Relaxed structures from a DFT study of these cases:
- bis(ethylcyclopentadienyl)ruthenium adsorbed on a full inhibitor layer of (3-aminopropyl)triethoxysilane (bound by APTES + H* → SiC7H18NO2* + C2H6O; 1.4 per nm²) on amorphous SiO2 with 4.1 OH per nm²
- the reaction [C7H17NO2Si]H* + Ru(EtCp)2 → [C7H17NO2Si]Ru(EtCp)* + EtCpH (Ru(EtCp)2 = bis(ethylcyclopentadienyl)ruthenium) at a full inhibitor layer of (3-aminopropyl)triethoxysilane (bound by APTES + H* → SiC7H18NO2* + C2H6O; 1.4 per nm²) on amorphous SiO2 with 4.1 OH per nm²
- the reaction O-H* + Ru(EtCp)2 → O-Ru(EtCp)* + EtCpH (Ru(EtCp)2 = bis(ethylcyclopentadienyl)ruthenium) at a full inhibitor layer of (3-aminopropyl)triethoxysilane (bound by APTES + H* → SiC7H18NO2* + C2H6O; 1.4 per nm²) on amorphous SiO2 with 4.1 OH per nm²
- bis(ethylcyclopentadienyl)ruthenium adsorbed on a full inhibitor layer of (3-aminopropyl)triethoxysilane (bound by APTES + H* → SiC7H18NO2* + C2H6O; 1.4 per nm²), less one molecule per cell, on amorphous SiO2 with 4.1 OH per nm²
- the reaction O-H* + Ru(EtCp)2 → O-Ru(EtCp)* + EtCpH (Ru(EtCp)2 = bis(ethylcyclopentadienyl)ruthenium) at a full inhibitor layer of (3-aminopropyl)triethoxysilane (bound by APTES + H* → SiC7H18NO2* + C2H6O; 1.4 per nm²), less one molecule per cell, on amorphous SiO2 with 4.1 OH per nm²
- the reaction [C7H17NO2Si]H* + Ru(EtCp)2 → [C7H17NO2Si]Ru(EtCp)* + EtCpH (Ru(EtCp)2 = bis(ethylcyclopentadienyl)ruthenium) at a full inhibitor layer of (3-aminopropyl)triethoxysilane (bound by APTES + H* → SiC7H18NO2* + C2H6O; 1.4 per nm²), less one molecule per cell, on amorphous SiO2 with 4.1 OH per nm²

They can include metastable forms and reference structures, such as a clean host or a free molecule. Learned potentials proposed many of the starting structures, and made any amorphous part.

A slab (C14H37NO62RuSi30), relaxed in r2SCAN+rVV10 with the first 34 atoms held:
145
Lattice="12.0481 0 0 -0.1842 12.0409 0 0 0 30" pbc="T T F"
H 6.495 8.504 6
H 1.397 2.37 6.221
H 5.891 4.253 6.189
H 11.44 11.547 6.235
O 0.269 11.591 6.618
O 0.771 2.226 6.933
O 8.161 3.645 7.092
H 10.633 4.226 7.212
Si 6.606 3.958 7.436
Si 6.571 8.685 7.449
Si 0.771 0.764 7.654
O 7.192 10.182 7.744
H 2.94 4.14 7.884
Si 9.444 3.98 8.027
O 5.941 2.668 8.148
O 7.549 7.546 8.092
O 5.076 8.57 8.086
O 2.237 0.405 8.21
O 6.488 5.182 8.481
O 9.145 0.083 8.704
O 11.695 0.874 8.784
O 9.067 5.368 8.81
O 3.884 10.753 8.875
O 9.703 2.679 8.951
Si 7.654 6.183 8.968
Si 7.948 10.878 9.001
Si 3.326 0.06 9.346
Si 10.2 1.178 9.301
Si 4.285 9.267 9.312
O 8.806 9.659 9.647
O 2.968 8.441 9.835
O 6.863 11.426 10.101
O 5.329 9.28 10.562
O 2.308 11.819 10.685
Si 3.02 4.296 9.327
O 3.024 5.891 9.462
O 4.471 1.163 9.658
Si 5.366 2.512 9.669
O 4.384 3.743 9.991
O 1.803 3.595 10.141
O 7.304 6.447 10.518
Si 2.85 7.022 10.569
O 6.524 2.61 10.812
O 10.333 1.093 10.903
O 1.392 6.801 11.248
Si 9.185 9.47 11.217
O 11.709 3.279 11.51
O 10.663 10.013 11.491
Si 1.273 3.318 11.646
O 4.124 7.031 11.587
O 9 7.959 11.729
Si 7.093 11.492 11.706
O 9.024 3.175 11.783
Si 10.439 2.365 11.913
Si 4.972 8.394 11.919
Si 7.594 2.431 12.023
Si 7.666 7.061 11.959
Si 1.996 0.29 12.134
O 7.952 0.856 12.067
O 8.145 10.339 12.108
O 1.937 1.93 12.214
O 0.314 11.81 12.347
O 6.407 7.947 12.515
O 1.647 4.592 12.619
Si 1.128 6.145 12.71
O 5.839 11.324 12.716
Si 11.396 10.613 12.8
O 3.984 9.256 12.864
O 8.003 5.921 13.039
O 11.662 6.192 13.292
O 2.739 11.619 13.264
O 10.742 1.854 13.401
O 0.206 9.359 13.358
O 7.085 2.767 13.524
O 1.916 7.187 13.696
O 10.322 11.266 13.838
Si 3.357 10.276 13.955
H 7.852 10.155 14.218
H 4.494 5.236 14.321
Si 1.126 8.471 14.352
Si 5.941 11.291 14.368
Si 10.324 0.731 14.494
H 2.469 3.436 14.514
Si 8.37 5.975 14.624
O 9.651 6.969 14.842
O 6.224 0.742 14.948
O 8.783 1.061 14.862
Si 7.375 1.877 14.884
Si 11.213 6.524 14.851
O 2.261 9.495 14.875
O 7.153 10.337 14.858
O 4.545 10.718 14.942
O 8.838 4.504 15.147
H 5.097 3.939 15.33
C 4.605 4.917 15.364
O 7.072 6.506 15.401
O 0.086 7.777 15.396
H 9.762 4.505 15.482
C 2.522 3.493 15.6
H 2.6 5.643 15.738
O 11.309 0.864 15.757
H 0.677 2.57 15.827
H 0.123 4.554 15.841
O 11.352 5.218 15.772
H 3.114 2.633 15.939
C 3.216 4.782 16.014
N 1.139 3.431 16.122
O 7.167 2.74 16.227
H 7.697 3.554 16.23
Si 5.752 6.067 16.262
O 4.87 7.38 16.633
H 9.136 9.732 16.611
H 5.889 9.155 16.869
H 1.165 3.393 17.138
H 3.287 4.806 17.109
H 3.441 9.511 17.23
H 7.531 11.797 17.178
Ru 10.991 11.742 17.313
C 5.295 8.458 17.469
H 11.582 8.951 17.468
C 9.678 10.135 17.456
O 6.416 5.371 17.59
H 5.285 3.672 17.916
C 10.969 9.714 17.922
C 4.071 9.139 18.038
C 7.94 11.959 18.178
H 8.305 0.992 18.271
H 5.935 8.071 18.273
C 9.23 11.222 18.291
C 5.746 4.488 18.483
H 3.49 8.437 18.639
H 4.361 9.981 18.669
H 7.522 3.373 18.92
H 4.954 5.032 19.015
C 11.313 10.513 19.051
H 5.988 12.04 19.114
H 6.737 10.437 19.16
C 6.933 11.508 19.238
C 10.259 11.442 19.275
C 6.753 3.926 19.46
H 0.2 10.473 19.588
H 10.433 0.18 20.024
H 7.23 4.729 20.024
H 6.265 3.247 20.162
H 7.307 11.706 20.245

A slab (C7H29NO62Si30), relaxed in r2SCAN+rVV10 with the first 34 atoms held:
129
Lattice="12.0481 0 0 -0.1842 12.0409 0 0 0 27.5" pbc="T T F"
H 6.495 8.504 6
H 1.397 2.37 6.221
H 5.891 4.253 6.189
H 11.44 11.547 6.235
O 0.269 11.591 6.618
O 0.771 2.226 6.933
O 8.161 3.645 7.092
H 10.633 4.226 7.212
Si 6.606 3.958 7.436
Si 6.571 8.685 7.449
Si 0.771 0.764 7.654
O 7.192 10.182 7.743
H 2.94 4.14 7.884
Si 9.444 3.98 8.027
O 5.941 2.668 8.148
O 7.549 7.546 8.092
O 5.076 8.57 8.086
O 2.237 0.405 8.21
O 6.488 5.182 8.481
O 9.145 0.083 8.704
O 11.695 0.874 8.784
O 9.067 5.368 8.81
O 3.884 10.753 8.875
O 9.703 2.679 8.951
Si 7.654 6.183 8.968
Si 7.948 10.878 9
Si 3.326 0.06 9.347
Si 10.2 1.178 9.301
Si 4.285 9.267 9.312
O 8.806 9.659 9.647
O 2.968 8.441 9.835
O 6.863 11.426 10.101
O 5.329 9.28 10.562
O 2.308 11.819 10.685
Si 2.999 4.291 9.331
O 2.975 5.884 9.483
O 4.474 1.166 9.663
Si 5.363 2.521 9.677
O 4.375 3.751 9.986
O 1.791 3.564 10.138
O 7.292 6.466 10.512
Si 2.841 7.027 10.586
O 10.326 1.078 10.903
O 6.501 2.643 10.858
Si 9.206 9.477 11.211
O 1.405 6.823 11.311
O 10.702 9.983 11.465
O 11.722 3.244 11.567
O 4.136 7.029 11.578
Si 1.292 3.302 11.661
O 8.998 7.97 11.721
Si 7.095 11.472 11.706
O 9.037 3.164 11.792
Si 10.444 2.333 11.927
Si 7.649 7.099 11.946
Si 4.96 8.403 11.917
Si 7.6 2.428 12.041
Si 2.007 0.286 12.137
O 7.916 0.855 12.059
O 8.201 10.375 12.104
O 1.959 1.918 12.221
O 0.322 11.801 12.339
O 6.4 7.985 12.516
O 1.686 4.577 12.607
O 5.849 11.263 12.71
Si 1.168 6.119 12.762
Si 11.469 10.545 12.768
O 3.951 9.247 12.854
O 7.963 5.964 13.029
O 0.321 9.302 13.264
O 2.742 11.616 13.268
O 10.687 1.781 13.415
O 11.705 6.153 13.357
O 7.243 2.757 13.609
O 1.967 7.139 13.763
O 10.424 11.141 13.877
Si 3.35 10.274 13.957
H 8.723 3.821 14.27
Si 1.173 8.449 14.355
H 7.947 10.259 14.433
Si 5.937 11.249 14.365
Si 10.318 0.607 14.462
Si 8.465 5.96 14.572
H 5.154 4.355 14.699
O 8.751 0.783 14.783
H 2.948 2.956 14.755
O 9.13 4.496 14.829
O 9.688 6.998 14.829
O 6.186 0.73 14.878
Si 7.437 1.739 14.924
Si 11.249 6.561 14.898
O 2.275 9.493 14.895
O 7.103 10.27 14.893
O 4.545 10.688 14.938
H 4.121 5.728 15.019
H 2.043 4.396 15.218
O 0.093 7.841 15.394
C 4.714 4.946 15.512
O 7.243 6.341 15.532
C 2.603 3.536 15.618
O 11.262 0.886 15.745
H 10.971 4.598 15.826
H 1.029 2.259 15.931
O 11.546 5.365 15.942
H 5.611 8.453 15.961
O 7.576 2.51 16.295
H 11.419 0.197 16.392
C 3.805 4.064 16.382
N 1.792 2.663 16.462
Si 6.04 5.776 16.491
H 7.11 3.292 16.673
H 4.369 3.216 16.783
H 4.045 8.254 16.773
C 5.129 8.269 16.925
H 1.359 3.215 17.196
H 3.45 4.634 17.249
O 5.531 6.987 17.435
O 6.673 4.638 17.496
H 5.166 10.313 17.567
H 8.69 4.947 17.838
C 5.516 9.34 17.914
H 6.601 9.381 18.026
C 7.754 4.943 18.407
H 7.591 5.943 18.816
H 5.069 9.136 18.888
H 7.924 2.906 19.068
C 7.784 3.9 19.495
H 6.853 3.909 20.061
H 8.61 4.102 20.179

A slab (C21H47NO62RuSi30), relaxed in r2SCAN+rVV10 with the first 34 atoms held:
162
Lattice="12.0481 0 0 -0.1842 12.0409 0 0 0 30" pbc="T T F"
H 6.495 8.504 6
H 1.397 2.37 6.221
H 5.891 4.253 6.189
H 11.44 11.547 6.235
O 0.269 11.591 6.618
O 0.771 2.226 6.933
O 8.161 3.645 7.092
H 10.633 4.226 7.212
Si 6.606 3.958 7.436
Si 6.571 8.685 7.449
Si 0.771 0.764 7.654
O 7.192 10.182 7.744
H 2.94 4.14 7.884
Si 9.444 3.98 8.027
O 5.941 2.668 8.148
O 7.549 7.546 8.092
O 5.076 8.57 8.086
O 2.237 0.405 8.21
O 6.488 5.182 8.481
O 9.145 0.083 8.704
O 11.695 0.874 8.784
O 9.067 5.368 8.81
O 3.884 10.753 8.875
O 9.703 2.679 8.951
Si 7.654 6.183 8.968
Si 7.948 10.878 9.001
Si 3.326 0.06 9.346
Si 10.2 1.178 9.301
Si 4.285 9.267 9.312
O 8.806 9.659 9.647
O 2.968 8.441 9.835
O 6.863 11.426 10.101
O 5.329 9.28 10.562
O 2.308 11.819 10.685
Si 3 4.289 9.33
O 2.969 5.881 9.475
O 4.469 1.165 9.659
Si 5.357 2.518 9.67
O 4.379 3.753 9.985
O 1.799 3.541 10.127
O 7.319 6.447 10.524
Si 2.83 7.023 10.581
O 6.498 2.606 10.843
O 10.312 1.089 10.903
Si 9.213 9.483 11.211
O 1.384 6.822 11.283
O 11.716 3.253 11.537
O 10.685 10.032 11.5
Si 1.287 3.306 11.65
O 4.137 7.014 11.561
O 9.02 7.976 11.71
Si 7.09 11.466 11.703
O 9.004 3.169 11.782
Si 10.428 2.362 11.909
Si 4.966 8.382 11.905
Si 7.582 2.414 12.035
Si 7.681 7.093 11.956
Si 2.007 0.282 12.142
O 7.913 0.84 12.105
O 8.179 10.354 12.106
O 1.95 1.92 12.232
O 0.325 11.809 12.385
O 6.41 7.968 12.503
O 1.689 4.59 12.578
Si 1.136 6.134 12.746
O 5.829 11.24 12.684
O 3.955 9.227 12.839
Si 11.424 10.589 12.827
O 8.04 6.01 13.075
O 2.755 11.608 13.271
O 10.66 1.834 13.401
O 11.706 6.142 13.373
O 0.228 9.34 13.374
O 7.152 2.764 13.576
O 1.957 7.175 13.712
Si 3.35 10.24 13.946
O 10.355 11.246 13.886
H 7.88 10.094 14.221
H 8.424 3.946 14.267
Si 5.945 11.214 14.332
Si 1.129 8.43 14.387
Si 10.284 0.706 14.489
H 2.322 4.291 14.743
Si 8.455 6.043 14.656
H 4.352 5.846 14.75
O 7.177 10.312 14.843
O 6.191 0.687 14.855
Si 7.335 1.811 14.932
O 2.266 9.482 14.886
O 4.561 10.644 14.924
O 8.768 1.033 14.95
H 5.263 4.366 14.979
O 8.696 4.478 15.028
Si 11.364 6.363 15.023
O 9.793 6.869 14.971
H 3.283 2.887 15.17
C 4.766 5.183 15.52
O 7.223 6.708 15.474
O 0.138 7.767 15.456
C 2.718 3.726 15.587
H 2.221 0.389 15.729
O 11.314 0.832 15.738
H 1.104 2.508 15.746
O 11.722 5.143 15.911
O 7.017 2.577 16.298
N 1.557 3.193 16.348
H 11.143 1.528 16.38
H 0.849 3.965 16.373
C 3.639 4.619 16.396
H 7.254 3.491 16.525
Si 6.059 6.112 16.455
H 4.43 1.708 16.638
H 6.375 9.022 16.718
C 2.56 0.437 16.755
H 3.059 5.442 16.829
H -0.059 11.114 16.994
C 3.711 1.163 17.23
H 10.617 3.222 17.204
H 4.056 4.048 17.231
H 3.975 9.555 17.236
O 5.373 7.308 17.306
H 1.126 9.877 17.32
O 6.782 5.035 17.477
H 9.437 5.628 17.581
C 5.874 8.616 17.6
C 0.671 10.785 17.734
H 8.576 7.151 17.808
C 1.761 11.801 17.834
H 0.581 4.974 17.878
H 8.959 1.562 18.031
C 4.723 9.496 18.026
H 10.527 0.773 18.226
Ru 1.94 2.043 18.175
H 5.08 10.509 18.227
C 10.598 2.955 18.273
C 8.804 6.189 18.272
H 6.616 8.54 18.405
C 9.917 1.62 18.55
C 3.777 0.972 18.63
C 7.542 5.425 18.625
H 9.987 3.761 18.699
C 11.967 3.115 18.846
C 0.637 4.454 18.833
H 4.251 9.106 18.931
H 11.264 9.687 18.883
C 2.671 0.143 19.009
C -0.009 10.435 19.05
H 7.788 4.499 19.153
H 9.383 6.382 19.179
H 4.527 1.384 19.288
C 2 3.973 19.267
H 2.879 4.603 19.304
H 6.901 6.021 19.284
H 11.57 11.31 19.505
H 9.73 1.495 19.619
H 0.18 5.128 19.58
C 0.517 2.309 19.827
H 0.7 10.019 19.769
H 2.262 11.859 20.013
C 1.813 2.858 20.125
H 0.1 1.413 20.264
H 2.503 2.475 20.863

A slab (C14H37NO62RuSi30), relaxed in r2SCAN+rVV10 with the first 34 atoms held:
145
Lattice="12.0481 0 0 -0.1842 12.0409 0 0 0 30" pbc="T T F"
H 6.495 8.504 6
H 1.397 2.37 6.221
H 5.891 4.253 6.189
H 11.44 11.547 6.235
O 0.269 11.591 6.618
O 0.771 2.226 6.933
O 8.161 3.645 7.092
H 10.633 4.226 7.212
Si 6.606 3.958 7.436
Si 6.571 8.685 7.449
Si 0.771 0.764 7.654
O 7.192 10.182 7.744
H 2.94 4.14 7.884
Si 9.444 3.98 8.027
O 5.941 2.668 8.148
O 7.549 7.546 8.092
O 5.076 8.57 8.086
O 2.237 0.405 8.21
O 6.488 5.182 8.481
O 9.145 0.083 8.704
O 11.695 0.874 8.784
O 9.067 5.368 8.81
O 3.884 10.753 8.875
O 9.703 2.679 8.951
Si 7.654 6.183 8.968
Si 7.948 10.878 9.001
Si 3.326 0.06 9.346
Si 10.2 1.178 9.301
Si 4.285 9.267 9.312
O 8.806 9.659 9.647
O 2.968 8.441 9.835
O 6.863 11.426 10.101
O 5.329 9.28 10.562
O 2.308 11.819 10.685
Si 3.016 4.311 9.324
O 3.029 5.903 9.469
O 4.478 1.16 9.66
Si 5.363 2.515 9.671
O 4.373 3.741 9.992
O 1.78 3.629 10.118
O 7.297 6.47 10.511
Si 2.845 7.028 10.586
O 6.525 2.631 10.823
O 10.324 1.083 10.902
Si 9.184 9.483 11.223
O 1.397 6.795 11.282
O 11.705 3.277 11.505
O 10.651 10.04 11.519
Si 1.276 3.329 11.627
O 4.125 7.04 11.596
O 8.999 7.971 11.732
Si 7.08 11.487 11.708
Si 10.463 2.342 11.908
O 9.04 3.164 11.857
Si 4.963 8.408 11.926
O 7.951 0.854 12.044
Si 7.583 2.417 12.037
Si 7.655 7.087 11.952
Si 2.002 0.298 12.132
O 1.938 1.932 12.138
O 8.145 10.351 12.116
O 0.311 11.831 12.328
O 6.402 7.968 12.522
O 1.646 4.577 12.622
Si 1.129 6.127 12.747
O 5.832 11.34 12.72
Si 11.446 10.607 12.806
O 3.983 9.266 12.873
O 7.972 5.931 13.009
O 2.743 11.616 13.247
O 11.659 6.159 13.33
O 0.283 9.354 13.294
O 10.775 1.829 13.4
O 7.117 2.75 13.555
H 9.238 3.89 13.748
O 1.917 7.163 13.734
H 3.268 2.798 13.885
O 10.44 11.252 13.931
Si 3.347 10.288 13.964
H 4.425 5.454 14.091
H 7.873 10.198 14.278
Si 1.137 8.468 14.356
Si 5.927 11.302 14.378
Si 10.32 0.722 14.481
H 5.231 3.964 14.47
Si 8.49 5.771 14.54
H 1.087 2.516 14.61
O 9.266 4.335 14.605
O 8.765 0.95 14.795
O 6.208 0.758 14.947
Si 7.404 1.842 14.918
C 4.643 4.773 14.921
Si 11.232 6.527 14.896
O 9.642 6.87 14.901
O 2.272 9.487 14.886
O 7.123 10.333 14.865
O 4.536 10.728 14.949
C 3.094 2.772 14.967
N 1.797 2.202 15.269
H 2.488 4.83 15.261
H 3.862 2.111 15.383
O 0.039 7.843 15.37
C 3.335 4.188 15.51
O 7.253 5.939 15.539
O 11.189 1.05 15.831
H 11.212 4.506 15.81
O 11.657 5.353 15.917
Si 5.752 5.609 16.128
O 7.502 2.662 16.271
H 6.225 8.667 16.392
H 3.36 4.136 16.603
H 10.764 0.859 16.674
H 6.843 3.283 16.661
O 5.101 6.965 16.711
H 11.07 10.471 16.708
Ru 1.26 1.19 16.813
H 3.215 11.404 17.146
C 5.766 8.128 17.223
H 3.93 9.226 17.246
O 5.97 4.505 17.342
H 1.276 9.597 17.274
H 10.92 9.001 17.666
C 11.258 10.037 17.694
C 2.502 11.989 17.707
H 6.565 7.829 17.912
C 4.745 8.986 17.929
H 3.742 1.922 17.984
C 0.694 10.12 18.036
C 2.865 1.308 18.135
H 8.161 5.979 18.162
C 1.219 11.514 18.168
H 5.2 9.92 18.266
H 8.449 4.248 18.371
H 10.648 10.568 18.429
C 6.396 4.834 18.676
C 7.884 5.102 18.749
C 1.658 1.691 18.823
H 4.328 8.468 18.794
C 0.787 0.557 18.859
H 5.817 5.696 19.02
H 0.877 9.583 18.976
H 11.854 0.544 19.312
H 1.454 2.657 19.262
H 6.125 3.979 19.299
H 8.178 5.279 19.785
